Relaxed crystal structures

Mn3Co3Si2 (Pn-3m), relaxed in r2SCAN:
{"group": "Pn-3m", "origin": 2, "cell": {"a": 5.605}, "sites": [["Mn", "2a", 0.25, 0.25, 0.25], ["Si", "4b", 0, 0, 0], ["Mn", "4c", 0.5, 0.5, 0.5], ["Co", "6d", 0.25, 0.75, 0.75]]}
